Relaxed structures from a DFT study of these cases:
- the reaction O-H* + Ru(EtCp)2 → O-Ru(EtCp)* + EtCpH (Ru(EtCp)2 = bis(ethylcyclopentadienyl)ruthenium) at a full inhibitor layer of acetylacetone (enol) (bound by Hacac → C5H7O2* + H*; 0.7 per nm²) on amorphous SiO2 with 4.1 OH per nm²
- bis(ethylcyclopentadienyl)ruthenium adsorbed on a full inhibitor layer of acetylacetone (enol) (bound by Hacac → C5H7O2* + H*; 0.7 per nm²) on amorphous SiO2 with 4.1 OH per nm²

They can include metastable forms and reference structures, such as a clean host or a free molecule. Learned potentials proposed many of the starting structures, and made any amorphous part.

A slab (C19H38O62RuSi29), relaxed in r2SCAN+rVV10 with the first 34 atoms held:
149
Lattice="12.0481 0 0 -0.1842 12.0409 0 0 0 30" pbc="T T F"
H 6.495 8.504 6
H 1.397 2.37 6.221
H 5.891 4.253 6.189
H 11.44 11.547 6.235
O 0.269 11.591 6.618
O 0.771 2.226 6.933
O 8.161 3.645 7.092
H 10.633 4.226 7.212
Si 6.606 3.958 7.436
Si 6.571 8.685 7.449
Si 0.771 0.764 7.654
O 7.192 10.182 7.744
H 2.94 4.14 7.884
Si 9.444 3.98 8.027
O 5.941 2.668 8.148
O 7.549 7.546 8.092
O 5.076 8.57 8.086
O 2.237 0.405 8.21
O 6.488 5.182 8.481
O 9.145 0.083 8.704
O 11.695 0.874 8.784
O 9.067 5.368 8.81
O 3.884 10.753 8.875
O 9.703 2.679 8.951
Si 7.654 6.183 8.968
Si 7.948 10.878 9.001
Si 3.326 0.06 9.346
Si 10.2 1.178 9.301
Si 4.285 9.267 9.312
O 8.806 9.659 9.647
O 2.968 8.441 9.835
O 6.863 11.426 10.101
O 5.329 9.28 10.562
O 2.308 11.819 10.685
Si 2.938 4.268 9.332
Si 5.322 2.541 9.649
O 2.744 5.839 9.609
O 4.449 1.181 9.653
O 1.772 3.383 10.03
O 4.348 3.785 9.963
O 7.326 6.411 10.539
Si 2.894 7.043 10.648
O 6.487 2.631 10.774
O 10.308 1.105 10.912
Si 9.199 9.475 11.226
O 4.31 6.975 11.449
O 11.686 3.284 11.465
Si 1.256 3.22 11.562
O 10.672 9.963 11.63
O 8.97 3.208 11.723
O 1.658 7.001 11.685
O 9.019 7.951 11.693
Si 7.085 11.497 11.702
Si 10.393 2.418 11.879
Si 5.026 8.37 11.891
Si 7.544 2.462 11.981
Si 7.691 7.067 11.962
Si 1.957 0.229 12.132
O 7.896 0.884 12.083
O 8.151 10.358 12.091
O 1.869 1.851 12.192
O 0.289 11.75 12.445
O 1.774 4.459 12.456
O 6.465 8.002 12.513
O 5.817 11.297 12.687
O 3.97 9.134 12.846
Si 1.486 5.976 12.941
Si 11.268 10.665 12.967
O 8.001 6.034 13.159
O 2.766 11.58 13.217
O 10.637 2.003 13.413
O 6.987 2.853 13.449
O -0.032 6.116 13.48
O 10.09 11.457 13.79
O -0.114 9.577 13.925
Si 3.324 10.206 13.883
O 2.569 6.291 14.103
Si 5.882 11.303 14.336
H 2.665 7.21 14.375
H 7.971 10.509 14.399
Si 10.142 0.891 14.47
H 3.901 2.737 14.653
Si 8.39 6.408 14.703
O 9.861 7.11 14.694
O 2.19 9.439 14.709
Si 7.187 1.987 14.828
O 6.108 0.78 14.864
O 8.631 1.239 14.883
H 1.481 1.572 14.893
Si 11.368 6.566 14.892
O 7.127 10.382 14.855
O 4.526 10.631 14.884
H 7.101 8.243 15.056
C 3.132 3.01 15.361
H 4.599 5.41 15.418
O 7.301 7.365 15.407
Si 0.69 9.237 15.361
C 1.855 2.39 15.487
O 8.483 5.042 15.59
O 0.242 7.69 15.593
O 11.056 0.96 15.804
H 9.398 4.851 15.869
O 11.204 5.28 15.886
H 11.591 0.174 15.966
H 11.959 4.681 16.002
O 6.947 2.914 16.112
H 7.41 3.776 16.052
O 11.616 10.278 16.208
C 3.221 4.082 16.303
C 4.362 5.047 16.423
C 1.14 3.059 16.531
H 5.251 4.519 16.773
H 0.156 2.791 16.884
H 9.076 10.028 16.909
C 1.989 4.104 17.032
H 3.193 6.786 16.975
O 1.658 9.179 16.979
H 3.129 11.317 17.124
H 5.502 0.831 17.282
C 4.068 6.233 17.328
H 4.916 6.92 17.348
Ru 2.927 2.167 17.367
C 11.124 10.047 17.413
H 9.676 11.602 17.398
C 9.739 10.533 17.619
C 3.454 0.098 17.811
H 1.733 4.8 17.817
C 4.623 0.912 17.902
C 1.169 9.136 18.149
H 3.874 5.905 18.354
C 11.863 9.435 18.392
H 6.027 3.213 18.531
H 9.396 10.344 18.633
C 2.518 0.568 18.786
C 4.423 1.892 18.925
H 1.533 0.165 18.972
H 2.696 7.937 18.999
C 2.112 8.822 19.255
H 2.816 9.655 19.342
C 5.429 2.893 19.387
H 11.444 9.306 19.378
C 3.116 1.67 19.473
H 4.912 3.779 19.768
H 6.894 1.457 20.092
H 1.6 8.684 20.204
H 2.666 2.242 20.272
C 6.35 2.325 20.47
H 7.081 3.068 20.794
H 5.778 2.005 21.343

A slab (C19H38O62RuSi29), relaxed in r2SCAN+rVV10 with the first 34 atoms held:
149
Lattice="12.0481 0 0 -0.1842 12.0409 0 0 0 30" pbc="T T F"
H 6.495 8.504 6
H 1.397 2.37 6.221
H 5.891 4.253 6.189
H 11.44 11.547 6.235
O 0.269 11.591 6.618
O 0.771 2.226 6.933
O 8.161 3.645 7.092
H 10.633 4.226 7.212
Si 6.606 3.958 7.436
Si 6.571 8.685 7.449
Si 0.771 0.764 7.654
O 7.192 10.182 7.744
H 2.94 4.14 7.884
Si 9.444 3.98 8.027
O 5.941 2.668 8.148
O 7.549 7.546 8.092
O 5.076 8.57 8.086
O 2.237 0.405 8.21
O 6.488 5.182 8.481
O 9.145 0.083 8.704
O 11.695 0.874 8.784
O 9.067 5.368 8.81
O 3.884 10.753 8.875
O 9.703 2.679 8.951
Si 7.654 6.183 8.968
Si 7.948 10.878 9.001
Si 3.326 0.06 9.346
Si 10.2 1.178 9.301
Si 4.285 9.267 9.312
O 8.806 9.659 9.647
O 2.968 8.441 9.835
O 6.863 11.426 10.101
O 5.329 9.28 10.562
O 2.308 11.819 10.685
Si 2.943 4.268 9.33
Si 5.321 2.542 9.65
O 2.732 5.836 9.599
O 4.448 1.183 9.652
O 1.79 3.364 10.029
O 4.357 3.793 9.961
O 7.326 6.405 10.537
Si 2.875 7.041 10.644
O 6.478 2.616 10.789
O 10.294 1.117 10.913
Si 9.177 9.474 11.232
O 4.299 6.963 11.433
O 11.71 3.272 11.464
Si 1.284 3.22 11.565
O 10.637 9.991 11.643
O 8.964 3.214 11.704
O 1.625 6.993 11.663
O 9.014 7.949 11.694
Si 7.067 11.495 11.702
Si 10.397 2.436 11.868
Si 5.022 8.351 11.88
Si 7.553 2.45 11.979
Si 7.691 7.054 11.962
Si 1.924 0.231 12.12
O 7.9 0.871 12.1
O 8.114 10.34 12.102
O 1.917 1.861 12.216
O 0.201 11.871 12.328
O 1.802 4.468 12.442
O 6.457 7.977 12.512
O 5.777 11.318 12.664
O 3.984 9.133 12.828
Si 1.496 5.983 12.945
Si 11.244 10.767 12.929
O 8.009 6.013 13.148
O 2.617 11.479 13.233
O 10.606 2.066 13.421
O 7.02 2.824 13.467
O -0.01 6.066 13.528
O 10.073 11.523 13.789
O -0.011 9.751 13.863
Si 3.247 10.121 13.883
O 2.609 6.366 14.047
H 4.515 3.012 14.292
H 7.87 10.375 14.335
Si 5.82 11.267 14.309
H 2.581 7.282 14.362
Si 10.176 0.941 14.488
Si 8.422 6.363 14.694
O 9.886 7.07 14.677
O 2.188 9.229 14.683
Si 7.208 1.943 14.834
H 1.928 2.496 14.764
O 7.035 10.303 14.816
O 6.138 0.733 14.871
Si 11.395 6.53 14.944
O 4.441 10.65 14.861
O 8.677 1.28 14.991
C 3.903 3.5 15.035
H 7.054 8.152 15.027
C 2.524 3.24 15.271
Si 0.605 9.262 15.315
O 7.331 7.314 15.419
O 8.602 5.012 15.57
O 0.296 7.682 15.573
O 11.211 0.936 15.742
H 7.88 4.394 15.8
C 4.303 4.558 15.91
H 5.269 5.043 15.929
O 11.297 5.302 16.007
O 11.048 9.828 16.008
H 11.495 1.791 16.076
O 6.969 2.935 16.096
H 10.385 4.969 16.075
C 2.077 4.135 16.288
H 6.048 2.981 16.448
H 1.074 4.204 16.673
C 3.175 4.961 16.684
O 1.367 9.819 16.797
H 3.933 12.025 16.796
H 8.874 10.946 16.895
H 3.015 7.036 17.028
H 8.683 9.211 17.021
Ru 3.604 2.845 17.114
C 10.675 9.891 17.226
C 9.216 10.066 17.446
C 3.978 0.739 17.555
C 3.119 6.12 17.627
H 1.756 0.754 17.849
H 6.062 1.42 17.988
C 0.893 9.829 18.01
C 2.728 1.143 18.119
H 1.005 6.088 18.11
H 4.078 6.204 18.15
C 5.004 1.521 18.172
C 11.59 9.818 18.283
H 6.053 4.601 18.525
H 8.967 10.171 18.499
C 1.968 6.038 18.622
H 2.606 9.031 18.942
H 2.539 10.782 18.934
C 2.989 2.167 19.082
C 4.398 2.417 19.116
H 7.076 3.303 19.131
C 1.934 9.882 19.067
H 2.008 5.098 19.177
H 2.007 6.856 19.343
H 11.245 9.849 19.305
C 6.325 4.039 19.421
H 2.249 2.677 19.681
C 5.096 3.375 20.03
H 6.789 4.725 20.131
H 1.501 9.873 20.065
H 4.377 4.141 20.34
H 5.388 2.843 20.945

A slab (C19H38O62RuSi29), relaxed in r2SCAN+rVV10 with the first 34 atoms held:
149
Lattice="12.0481 0 0 -0.1842 12.0409 0 0 0 30" pbc="T T F"
H 6.495 8.504 6
H 1.397 2.37 6.221
H 5.891 4.253 6.189
H 11.44 11.547 6.235
O 0.269 11.591 6.618
O 0.771 2.226 6.933
O 8.161 3.645 7.092
H 10.633 4.226 7.212
Si 6.606 3.958 7.436
Si 6.571 8.685 7.449
Si 0.771 0.764 7.654
O 7.192 10.182 7.744
H 2.94 4.14 7.884
Si 9.444 3.98 8.027
O 5.941 2.668 8.148
O 7.549 7.546 8.092
O 5.076 8.57 8.086
O 2.237 0.405 8.21
O 6.488 5.182 8.481
O 9.145 0.083 8.704
O 11.695 0.874 8.784
O 9.067 5.368 8.81
O 3.884 10.753 8.875
O 9.703 2.679 8.951
Si 7.654 6.183 8.968
Si 7.948 10.878 9.001
Si 3.326 0.06 9.346
Si 10.2 1.178 9.301
Si 4.285 9.267 9.312
O 8.806 9.659 9.647
O 2.968 8.441 9.835
O 6.863 11.426 10.101
O 5.329 9.28 10.562
O 2.308 11.819 10.685
Si 2.941 4.268 9.332
Si 5.319 2.542 9.646
O 2.732 5.838 9.596
O 4.446 1.184 9.65
O 1.791 3.371 10.043
O 4.357 3.795 9.959
O 7.342 6.407 10.54
Si 2.895 7.037 10.643
O 6.484 2.617 10.773
O 10.294 1.124 10.915
Si 9.172 9.483 11.233
O 4.328 6.955 11.413
O 11.727 3.265 11.49
Si 1.303 3.211 11.586
O 10.625 10.028 11.629
O 8.965 3.22 11.69
O 1.673 6.98 11.695
O 9.031 7.957 11.699
Si 7.058 11.497 11.702
Si 10.397 2.444 11.87
Si 5.041 8.342 11.877
Si 7.554 2.456 11.964
Si 7.715 7.05 11.967
Si 1.922 0.229 12.121
O 7.893 0.874 12.099
O 8.1 10.338 12.103
O 1.947 1.855 12.224
O 0.184 11.915 12.317
O 1.835 4.447 12.473
O 6.473 7.967 12.515
O 5.763 11.318 12.657
O 4.001 9.112 12.832
Si 11.22 10.816 12.911
Si 1.551 5.964 12.972
O 8.05 6.01 13.148
O 2.589 11.441 13.226
O 10.574 2.087 13.431
O 7.006 2.842 13.442
O 0.051 6.072 13.557
O -0.02 9.801 13.835
O 10.044 11.549 13.782
Si 3.236 10.09 13.878
O 2.674 6.321 14.079
H 7.847 10.395 14.343
Si 5.79 11.273 14.304
H 2.655 7.247 14.372
Si 10.131 0.964 14.493
Si 8.475 6.324 14.699
O 9.941 7.017 14.7
O 2.18 9.168 14.652
O 6.085 0.752 14.842
Si 7.157 1.959 14.807
O 7.012 10.33 14.826
O 4.415 10.65 14.858
O 8.623 1.286 14.983
Si 11.46 6.524 14.979
H 7.071 8.085 15.008
H 3.91 1.728 15.215
Si 0.585 9.293 15.262
O 7.39 7.279 15.432
H 4.447 4.365 15.543
O 8.649 4.959 15.554
O 0.328 7.715 15.588
O 11.145 0.97 15.762
C 3.373 2.418 15.846
H 7.887 4.402 15.803
H 11.633 1.783 15.925
O 6.876 2.97 16.043
C 3.666 3.804 16.036
O 11.44 5.3 16.049
O 10.925 9.687 15.957
H 10.56 4.901 16.118
H 6.025 2.921 16.525
H 2.191 6.361 16.494
C 2.214 2.111 16.616
O 1.253 10.187 16.575
H 1.732 1.145 16.666
C 2.695 4.364 16.923
H 8.685 10.86 16.929
H 8.644 9.111 16.987
C 10.582 9.961 17.145
C 1.797 3.308 17.28
C 2.616 5.8 17.33
C 9.122 9.989 17.426
H 5.959 5.342 17.478
H 3.633 6.184 17.464
C 0.802 10.417 17.785
H 0.946 3.408 17.937
Ru 3.786 2.783 17.986
C 11.534 10.268 18.135
H 7.406 4.788 18.321
H 2.306 11.798 18.344
H 6.723 2.467 18.417
C 6.518 5.416 18.413
H 0.737 5.778 18.399
H 6.855 6.448 18.516
H 8.912 10.05 18.492
C 1.776 6.06 18.572
C 1.853 10.877 18.725
H 5.172 0.307 18.797
H 1.79 7.122 18.826
H 2.65 10.13 18.766
C 5.763 2.463 18.907
C 4.951 1.31 19.13
H 11.218 10.483 19.144
H 2.15 5.498 19.431
C 5.133 3.596 19.52
C 5.656 4.996 19.597
H 4.806 5.678 19.699
H 1.454 11.049 19.722
C 3.816 1.72 19.892
C 3.931 3.122 20.13
H 3.018 1.086 20.245
H 6.237 5.099 20.523
H 3.229 3.728 20.684

A slab (C5H20O62Si29), relaxed in r2SCAN+rVV10 with the first 34 atoms held:
116
Lattice="12.0481 0 0 -0.1842 12.0409 0 0 0 27.5" pbc="T T F"
H 6.495 8.504 6
H 1.397 2.37 6.221
H 5.891 4.253 6.189
H 11.44 11.547 6.235
O 0.269 11.591 6.618
O 0.771 2.226 6.933
O 8.161 3.645 7.092
H 10.633 4.226 7.212
Si 6.606 3.958 7.436
Si 6.571 8.685 7.449
Si 0.771 0.764 7.654
O 7.192 10.182 7.743
H 2.94 4.14 7.884
Si 9.444 3.98 8.027
O 5.941 2.668 8.148
O 7.549 7.546 8.092
O 5.076 8.57 8.086
O 2.237 0.405 8.21
O 6.488 5.182 8.481
O 9.145 0.083 8.704
O 11.695 0.874 8.784
O 9.067 5.368 8.81
O 3.884 10.753 8.875
O 9.703 2.679 8.951
Si 7.654 6.183 8.968
Si 7.948 10.878 9
Si 3.326 0.06 9.347
Si 10.2 1.178 9.301
Si 4.285 9.267 9.312
O 8.806 9.659 9.647
O 2.968 8.441 9.835
O 6.863 11.426 10.101
O 5.329 9.28 10.562
O 2.308 11.819 10.685
Si 2.934 4.269 9.332
O 4.446 1.184 9.65
Si 5.315 2.544 9.644
O 2.721 5.837 9.606
O 1.786 3.364 10.038
O 4.352 3.795 9.958
O 7.349 6.408 10.541
Si 2.903 7.038 10.649
O 6.483 2.62 10.768
O 10.291 1.124 10.915
Si 9.171 9.489 11.232
O 4.346 6.952 11.401
O 11.728 3.261 11.502
Si 1.306 3.207 11.584
O 10.621 10.043 11.621
O 8.964 3.222 11.686
O 1.706 6.985 11.727
O 9.038 7.963 11.7
Si 7.054 11.501 11.702
Si 10.394 2.442 11.872
Si 5.05 8.34 11.877
Si 7.551 2.461 11.958
Si 7.727 7.05 11.967
Si 1.924 0.224 12.122
O 7.888 0.879 12.103
O 8.096 10.341 12.105
O 1.949 1.851 12.223
O 0.183 11.916 12.325
O 1.849 4.442 12.462
O 6.483 7.962 12.518
O 5.756 11.329 12.653
O 4.013 9.105 12.838
Si 11.22 10.813 12.91
Si 1.58 5.953 12.991
O 8.08 6.008 13.141
O 2.589 11.426 13.218
O 10.552 2.08 13.433
O 6.996 2.852 13.435
O 0.081 6.067 13.572
O -0.032 9.783 13.825
O 10.046 11.542 13.792
Si 3.237 10.081 13.879
O 2.699 6.262 14.117
H 7.826 10.391 14.304
Si 5.776 11.293 14.3
Si 10.115 0.956 14.494
H 2.661 7.16 14.479
Si 8.527 6.3 14.689
O 9.982 7.008 14.703
O 2.184 9.164 14.657
O 6.054 0.779 14.834
Si 7.15 1.961 14.791
O 7.013 10.374 14.826
O 4.411 10.654 14.857
O 8.609 1.295 14.993
Si 11.503 6.521 14.999
H 7.06 7.999 15.017
Si 0.587 9.296 15.253
O 7.429 7.219 15.448
O 8.731 4.92 15.517
O 0.368 7.716 15.601
O 11.125 0.945 15.766
H 7.985 4.349 15.769
O 10.91 9.617 15.96
H 11.371 1.797 16.133
O 6.901 2.968 16.058
H 10.597 4.905 16.13
O 11.481 5.296 16.066
H 5.999 3.276 16.183
O 1.209 10.326 16.481
H 8.607 10.785 16.885
H 8.67 9.041 17.03
C 10.557 10.011 17.109
C 9.103 9.966 17.415
C 0.738 10.725 17.637
H 2.313 0.247 17.901
C 11.49 10.527 18.03
H 8.908 10.072 18.48
C 1.744 11.436 18.466
H 2.594 10.775 18.65
H 11.161 10.875 18.997
H 1.327 11.777 19.41

A slab (C19H38O62RuSi29), relaxed in r2SCAN+rVV10 with the first 34 atoms held:
149
Lattice="12.0481 0 0 -0.1842 12.0409 0 0 0 30" pbc="T T F"
H 6.495 8.504 6
H 1.397 2.37 6.221
H 5.891 4.253 6.189
H 11.44 11.547 6.235
O 0.269 11.591 6.618
O 0.771 2.226 6.933
O 8.161 3.645 7.092
H 10.633 4.226 7.212
Si 6.606 3.958 7.436
Si 6.571 8.685 7.449
Si 0.771 0.764 7.654
O 7.192 10.182 7.744
H 2.94 4.14 7.884
Si 9.444 3.98 8.027
O 5.941 2.668 8.148
O 7.549 7.546 8.092
O 5.076 8.57 8.086
O 2.237 0.405 8.21
O 6.488 5.182 8.481
O 9.145 0.083 8.704
O 11.695 0.874 8.784
O 9.067 5.368 8.81
O 3.884 10.753 8.875
O 9.703 2.679 8.951
Si 7.654 6.183 8.968
Si 7.948 10.878 9.001
Si 3.326 0.06 9.346
Si 10.2 1.178 9.301
Si 4.285 9.267 9.312
O 8.806 9.659 9.647
O 2.968 8.441 9.835
O 6.863 11.426 10.101
O 5.329 9.28 10.562
O 2.308 11.819 10.685
Si 2.949 4.264 9.33
Si 5.327 2.536 9.649
O 2.762 5.839 9.576
O 4.448 1.181 9.651
O 1.788 3.383 10.045
O 4.359 3.784 9.967
O 7.334 6.41 10.538
Si 2.882 7.035 10.628
O 6.489 2.609 10.776
O 10.297 1.12 10.914
Si 9.166 9.482 11.235
O 4.295 6.963 11.438
O 11.72 3.261 11.495
Si 1.293 3.218 11.584
O 1.611 6.972 11.619
O 10.622 10.019 11.634
O 8.966 3.215 11.701
O 9.02 7.957 11.704
Si 7.057 11.503 11.703
Si 10.392 2.433 11.879
Si 5.029 8.348 11.882
Si 7.552 2.451 11.981
Si 7.707 7.047 11.968
Si 1.92 0.234 12.118
O 7.905 0.872 12.096
O 8.092 10.335 12.104
O 1.946 1.864 12.226
O 0.184 11.91 12.311
O 1.814 4.463 12.471
O 6.457 7.952 12.521
O 5.758 11.334 12.655
O 4 9.131 12.839
Si 1.485 5.991 12.918
Si 11.221 10.812 12.91
O 8.044 5.995 13.137
O 2.587 11.457 13.231
O 10.579 2.063 13.435
O 6.988 2.844 13.441
O -0.015 6.082 13.503
H 4.453 2.929 13.848
O -0.01 9.802 13.837
O 10.05 11.536 13.789
Si 3.242 10.113 13.886
O 2.576 6.429 14.022
H 2.511 7.357 14.307
H 7.833 10.394 14.326
Si 5.794 11.31 14.304
Si 10.097 0.951 14.495
H 5.763 5.178 14.566
C 4.184 3.594 14.653
Si 8.483 6.257 14.696
O 9.925 7 14.722
O 2.188 9.188 14.668
O 6.089 0.778 14.843
O 7.004 10.341 14.819
Si 7.137 2.027 14.869
O 4.419 10.673 14.864
O 8.604 1.296 14.978
C 4.861 4.807 15.027
Si 11.452 6.512 14.957
H 7.088 8.019 15.017
Si 0.583 9.283 15.266
O 7.384 7.202 15.437
H 2.34 2.662 15.477
C 3.064 3.464 15.504
O 8.664 4.877 15.505
O 0.335 7.696 15.561
O 11.105 0.915 15.778
H 7.919 4.251 15.761
H 4.372 7.517 15.823
O 11.463 5.27 16.009
O 10.921 9.661 15.95
O 6.902 3.034 16.074
H 10.58 4.867 16.064
C 4.165 5.44 16.08
H 11.168 1.728 16.284
C 3.065 4.577 16.404
C 4.442 6.797 16.647
O 1.246 10.139 16.612
Ru 4.872 3.412 16.741
H 8.655 10.885 16.801
H 5.478 6.848 16.986
H 8.621 9.143 16.961
C 10.551 10.01 17.109
H 2.313 4.772 17.153
H 5.117 0.516 17.269
H 2.451 7.233 17.396
C 9.086 10.048 17.358
H 7.44 5.442 17.733
C 5.126 1.455 17.804
C 3.484 7.216 17.753
C 0.763 10.455 17.786
H 2.934 1.843 18.033
H 7.233 1.963 18.027
H 3.737 8.219 18.1
C 11.48 10.377 18.1
C 3.959 2.14 18.205
H 2.525 11.541 18.252
H 8.429 4.137 18.364
H 8.854 10.17 18.414
C 6.304 1.985 18.595
H 3.54 6.54 18.61
C 7.781 4.966 18.652
C 4.381 3.352 18.845
C 5.792 3.396 18.832
C 1.803 10.896 18.753
H 2.355 10.017 19.096
H 11.141 10.664 19.084
H 3.729 4.117 19.243
H 8.378 5.688 19.213
H 6.462 1.442 19.543
C 6.593 4.482 19.476
H 1.372 11.4 19.615
H 5.933 5.327 19.696
H 6.952 4.11 20.447

A slab (C12H28O62RuSi29), relaxed in r2SCAN+rVV10 with the first 34 atoms held:
132
Lattice="12.0481 0 0 -0.1842 12.0409 0 0 0 30" pbc="T T F"
H 6.495 8.504 6
H 1.397 2.37 6.221
H 5.891 4.253 6.189
H 11.44 11.547 6.235
O 0.269 11.591 6.618
O 0.771 2.226 6.933
O 8.161 3.645 7.092
H 10.633 4.226 7.212
Si 6.606 3.958 7.436
Si 6.571 8.685 7.449
Si 0.771 0.764 7.654
O 7.192 10.182 7.744
H 2.94 4.14 7.884
Si 9.444 3.98 8.027
O 5.941 2.668 8.148
O 7.549 7.546 8.092
O 5.076 8.57 8.086
O 2.237 0.405 8.21
O 6.488 5.182 8.481
O 9.145 0.083 8.704
O 11.695 0.874 8.784
O 9.067 5.368 8.81
O 3.884 10.753 8.875
O 9.703 2.679 8.951
Si 7.654 6.183 8.968
Si 7.948 10.878 9.001
Si 3.326 0.06 9.346
Si 10.2 1.178 9.301
Si 4.285 9.267 9.312
O 8.806 9.659 9.647
O 2.968 8.441 9.835
O 6.863 11.426 10.101
O 5.329 9.28 10.562
O 2.308 11.819 10.685
Si 2.944 4.268 9.331
O 2.756 5.842 9.577
O 4.448 1.182 9.651
Si 5.325 2.539 9.653
O 4.355 3.787 9.964
O 1.783 3.395 10.056
O 7.343 6.402 10.543
Si 2.88 7.037 10.632
O 6.472 2.62 10.801
O 10.293 1.12 10.913
Si 9.172 9.477 11.228
O 4.296 6.958 11.436
O 11.711 3.265 11.498
Si 1.285 3.227 11.593
O 1.615 6.975 11.63
O 10.638 10.011 11.59
O 8.957 3.216 11.707
O 9.025 7.954 11.704
Si 7.061 11.495 11.705
Si 10.385 2.434 11.878
Si 5.029 8.345 11.877
Si 7.546 2.45 11.996
Si 7.71 7.047 11.973
Si 1.928 0.24 12.119
O 7.898 0.871 12.094
O 8.107 10.336 12.1
O 1.942 1.87 12.227
O 0.195 11.903 12.3
O 1.793 4.471 12.491
O 6.459 7.955 12.514
O 5.77 11.32 12.667
O 3.996 9.131 12.821
Si 1.473 6.004 12.936
Si 11.24 10.786 12.872
O 8.045 6.017 13.165
O 2.597 11.464 13.231
O 10.571 2.054 13.431
O 7.021 2.821 13.485
O -0.029 6.121 13.512
O -0.016 9.76 13.796
O 10.07 11.501 13.754
H 4.208 3.535 13.857
Si 3.241 10.107 13.874
O 2.563 6.425 14.046
Si 5.796 11.28 14.316
H 2.499 7.346 14.353
H 7.854 10.409 14.367
Si 10.136 0.905 14.471
O 2.181 9.181 14.637
Si 8.47 6.333 14.718
O 9.921 7.058 14.74
C 4.052 3.983 14.827
H 5.327 5.835 14.773
O 7.009 10.309 14.825
O 6.091 0.747 14.87
Si 7.194 1.943 14.867
O 4.42 10.643 14.862
O 8.629 1.175 14.953
Si 11.446 6.551 14.972
H 7.128 8.143 15.049
Si 0.584 9.304 15.242
C 4.639 5.196 15.308
O 7.364 7.287 15.432
O 8.668 4.976 15.572
O 0.339 7.727 15.579
O 11.16 0.882 15.737
H 2.662 2.539 15.83
H 7.971 4.317 15.774
C 3.212 3.468 15.875
O 10.928 9.682 15.942
O 11.453 5.304 16.014
H 10.567 4.918 16.095
H 11.328 1.726 16.165
O 7.044 2.885 16.151
H 3.842 8.176 16.309
Ru 5.231 3.609 16.486
O 1.246 10.276 16.504
C 4.168 5.423 16.652
H 8.679 10.932 16.852
C 3.264 4.367 16.976
H 8.651 9.184 16.996
C 10.583 10.059 17.099
H 5.625 6.783 17.349
C 3.721 7.794 17.322
C 9.124 10.086 17.386
C 4.576 6.545 17.544
H 2.66 7.58 17.47
C 0.788 10.64 17.675
H 2.762 4.243 17.923
H 2.418 0.095 18.036
H 4.021 8.587 18.01
C 11.529 10.488 18.05
H 8.922 10.201 18.449
C 1.822 11.259 18.543
H 4.5 6.217 18.585
H 2.65 10.56 18.673
H 11.207 10.809 19.029
H 1.421 11.548 19.511
